Relaxed point defects in GeSi35C36 (P3m1)

Each is one defect in a periodic cell, named by the atoms that it adds and removes. Nearby atoms may have rearranged, and its site needn't be the most stable one. Unless it was free, the lattice is the bulk crystal's, which may come from another functional.

One Si vacancy (C36GeSi34), relaxed in r2SCAN:
71
Lattice="4.6224 8.0062 0 4.6224 -8.0062 0 0 16.0123 -10.0912" pbc="T T T"
Ge 4.625 8.006 -10.084
Si 3.091 16.014 -10.089
C 6.165 10.495 -8.259
C 4.469 13.436 -8.262
C 7.87 13.442 -8.275
C 3.08 10.673 -8.198
C 1.543 13.345 -8.2
C 3.083 16.014 -8.197
C 6.164 16.017 -8.199
C 4.627 18.678 -8.2
C 4.624 8.009 -8.128
Si 4.622 4.431 -7.56
Si 6.171 7.115 -7.552
Si 1.542 9.786 -7.565
Si 7.717 9.789 -7.557
Si 3.086 12.439 -7.557
Si 4.632 15.132 -7.559
Si 3.062 7.121 -7.544
Si 4.612 9.804 -7.539
C 4.623 4.443 -5.671
C 3.074 7.117 -5.66
C 6.166 7.114 -5.66
C 1.54 9.784 -5.668
C 4.615 9.785 -5.657
C 7.707 9.782 -5.668
C 3.075 12.45 -5.671
C 4.621 15.126 -5.671
C 6.151 12.448 -5.487
Si 3.089 5.341 -5.059
Si 6.161 10.657 -5.054
Si 4.603 13.351 -5.056
Si 4.621 2.667 -5.041
Si 6.163 5.334 -5.048
Si 1.536 8.005 -5.041
Si 4.62 8.004 -5.043
Si 7.706 8.005 -5.046
Si 3.078 10.676 -5.039
C 4.615 -2.665 -3.153
C 3.086 -0.001 -3.161
C 6.159 0 -3.157
C 1.541 2.665 -3.155
C 4.623 2.668 -3.152
C 7.702 2.672 -3.156
C 3.082 5.336 -3.159
C 6.165 5.333 -3.164
C 4.621 8.007 -3.15
Si 4.621 0.889 -2.521
Si 3.081 3.557 -2.529
Si 6.163 3.559 -2.521
Si 1.54 6.227 -2.532
Si 4.627 6.22 -2.539
Si 7.698 6.23 -2.527
Si 3.073 8.9 -2.53
Si 6.172 8.895 -2.534
Si 4.623 11.564 -2.529
C 1.593 0.914 -0.653
C 4.632 6.174 -0.661
C 4.623 -4.449 -0.631
C 3.077 -1.775 -0.634
C 6.166 -1.777 -0.634
C 4.623 0.89 -0.624
C 7.655 0.919 -0.645
C 3.084 3.559 -0.632
C 6.164 3.559 -0.623
Si 3.078 -5.329 0
Si 1.546 -2.677 -0.002
Si 4.631 -2.671 -0.015
Si 6.155 0.001 -0.001
Si 1.549 2.685 -0.013
Si 4.623 2.67 0
Si 3.077 5.328 -0.023
